Relaxed surfaces of CuMg2AlSe4 (I-42m)

Miller indices refer to the conventional cell with roughly a = 5.8 Å, c = 11.6 Å. A slab's termination, or an adsorbate's site, needn't be the most stable one. Unless it was free, the lattice is the bulk crystal's, which may come from another functional.

A (110) slab (3 Al, 3 Cu, 6 Mg and 12 Se atoms), relaxed in r2SCAN with the first 8 atoms held:
24
Lattice="7.0464 0 0 -2.3269 6.6511 0 0 0 24.5493" pbc="T T F"
Cu 0 0 11.238
Se 2.284 0.922 11.238
Al 2.36 3.326 11.238
Se 4.603 4.191 11.238
Se 1.276 4.095 13.241
Mg 3.523 0 13.277
Se 5.962 0.769 13.312
Mg -1.163 3.326 13.277
Se 2.246 0.856 7.003
Se 4.653 4.248 7.003
Cu 2.697 3.086 7.74
Al -2.031 6.441 7.693
Mg 3.462 0.052 9.103
Mg 5.814 3.366 9.103
Se 5.897 0.815 9.23
Se 1.213 4.139 9.298
Se 2.259 0.905 15.321
Se 4.611 4.22 15.321
Al -2.29 6.625 15.317
Cu 2.128 3.49 15.477
Mg -0.74 3.181 16.901
Mg 1.472 6.299 16.901
Se 6.046 0.71 17.325
Se 1.42 3.992 17.699

A (101) slab (6 Al, 6 Cu, 12 Mg and 24 Se atoms), relaxed in r2SCAN:
48
Lattice="5.7667 0 0 0 12.8589 0 0 0 29.7829" pbc="T T F"
Se 4.673 4.578 7.619
Se 1.674 10.96 7.709
Cu 0.019 12.366 8.274
Mg 3.132 3.075 8.707
Mg 0.273 9.168 8.83
Se 1.426 6.985 8.979
Se 4.073 0.682 9.154
Al 5.716 5.2 9.586
Al 2.77 11.586 9.741
Se 1.363 3.371 10.443
Se 4.201 9.771 10.436
Mg 2.828 7.626 10.983
Mg 5.744 1.324 11.052
Se 4.342 5.674 11.553
Se 1.375 12.113 11.621
Cu 2.854 3.867 12.315
Cu 5.706 10.232 12.329
Se 4.31 2.011 13.05
Se 1.437 8.412 13.002
Mg 5.725 6.394 13.568
Mg 2.844 12.849 13.605
Se 1.39 4.38 14.244
Se 4.25 10.804 14.224
Al 5.728 2.569 14.91
Al 2.845 8.961 14.873
Se 4.273 7.15 15.539
Se 1.367 0.726 15.559
Mg 2.842 5.136 16.215
Mg 5.727 11.54 16.178
Se 1.427 9.519 16.733
Se 4.321 3.118 16.781
Cu 2.823 1.298 17.454
Cu 5.738 7.663 17.467
Se 1.459 5.856 18.23
Se 4.258 12.276 18.162
Mg 2.861 10.205 18.731
Mg 5.712 3.904 18.8
Se 1.317 1.759 19.347
Se 4.246 8.159 19.34
Al 5.653 12.803 20.042
Al 2.833 6.33 20.197
Se 1.19 10.848 20.629
Se 4.309 4.545 20.804
Mg 3.157 2.362 20.953
Mg 0.248 8.455 21.076
Cu 2.902 12.022 21.509
Se 4.558 0.57 22.074
Se 1.79 6.952 22.164

A (102) slab (6 Al, 6 Cu, 12 Mg and 24 Se atoms), relaxed in r2SCAN:
48
Lattice="5.7667 0 0 0 16.2824 0 0 0 24.684" pbc="T T F"
Se 4.292 8.081 6.95
Se 4.358 12.283 7
Se 4.511 4.116 7.212
Se 4.231 16.14 7.203
Mg 3.154 10.131 7.643
Mg 3.193 2.119 7.819
Cu 3.323 6.124 7.808
Al 3.278 14.113 7.86
Mg 5.616 8.063 9.063
Cu 5.484 12.174 9.144
Al 5.688 4.124 9.246
Se 1.39 6.015 9.242
Se 1.382 14.091 9.249
Mg 0 16.259 9.272
Se 1.31 2.125 9.439
Se 1.303 10.235 9.375
Se 4.295 3.992 11.229
Se 4.152 12.104 11.208
Mg 2.844 6.111 11.336
Se 4.263 8.253 11.317
Al 2.756 10.117 11.294
Se 4.296 0.016 11.391
Cu 2.825 2.012 11.372
Mg 2.772 14.251 11.434
Mg 5.728 4.016 13.348
Cu 5.708 8.115 13.312
Se 1.412 10.11 13.293
Mg 5.656 12.159 13.25
Al 5.639 0.01 13.389
Se 1.38 1.874 13.367
Se 1.412 6.135 13.455
Se 1.268 14.306 13.476
Se 4.193 8.002 15.245
Se 4.186 16.175 15.309
Se 4.273 4.112 15.442
Al 2.805 6.003 15.438
Mg 2.883 10.15 15.412
Se 4.266 12.319 15.435
Cu 2.6 14.235 15.54
Mg 2.732 2.064 15.621
Al 0.395 12.296 16.824
Cu 0.439 4.002 16.876
Mg 0.31 8.008 16.865
Mg 0.271 16.278 17.041
Se 1.627 6.011 17.472
Se 1.347 10.269 17.481
Se 1.409 2.046 17.734
Se 1.474 14.126 17.684

A (103) slab (8 Al, 8 Cu, 16 Mg and 32 Se atoms), relaxed in r2SCAN with the first 22 atoms held:
64
Lattice="10.7778 0 0 3.0855 11.113 0 0 0 27.0843" pbc="T T F"
Se 5.393 2.966 11.651
Se 6.936 8.522 11.651
Cu 7.671 3.855 11.947
Cu 9.214 9.412 11.947
Se 9.164 1.918 12.242
Se 10.707 7.475 12.242
Mg 11.517 2.787 12.744
Mg 13.06 8.344 12.744
Se 2.361 0.867 13.219
Se 3.903 6.423 13.219
Al 4.585 1.719 13.542
Al 6.128 7.276 13.542
Se 7.595 5.398 13.865
Se 9.138 10.955 13.865
Mg 8.432 0.651 14.34
Mg 9.974 6.208 14.34
Se 11.543 4.251 14.842
Se 13.085 9.807 14.842
Cu 3.043 5.14 15.138
Cu 4.585 10.697 15.138
Se 4.536 3.203 15.433
Se 6.079 8.76 15.433
Se 6.069 2.095 7.383
Se 7.904 8.988 7.649
Se 10.018 1.42 8.343
Se 11.713 6.812 8.349
Al 5.223 0.11 8.472
Mg 10.197 8.707 8.572
Mg 8.089 2.981 8.688
Se 4.709 5.853 8.92
Se 3.039 0.875 9.083
Mg 4.472 3.075 9.096
Cu 1.078 2.383 9.373
Mg 6.894 7.178 9.421
Cu 2.99 7.489 9.352
Se 8.511 5.16 9.983
Se 10.109 10.704 10.127
Al 9.343 0.384 10.342
Al 10.798 5.927 10.334
Se 3.089 9.569 10.642
Se 1.58 4.154 10.798
Mg 5.46 10.554 11.105
Mg 4.008 5.076 11.211
Mg 6.815 4.289 15.873
Mg 8.392 9.742 15.983
Se 8.442 2.261 16.313
Se 9.889 7.655 16.422
Al 12.147 8.467 16.737
Al 10.656 3.086 16.761
Se 1.397 1.166 16.948
Se 2.997 6.686 17.111
Cu 7.916 0.478 17.71
Cu 8.962 5.816 17.745
Mg 5.434 7.582 17.665
Se 5.442 0.228 17.992
Mg 5.343 2.852 17.996
Se 6.642 5.319 18.168
Mg 2.195 4.658 18.473
Mg 3.374 10.572 18.451
Al 3.181 0.686 18.613
Se 10.517 4.304 18.741
Se 11.878 9.718 18.746
Se 5.475 9.662 19.425
Se 3.479 2.822 19.715
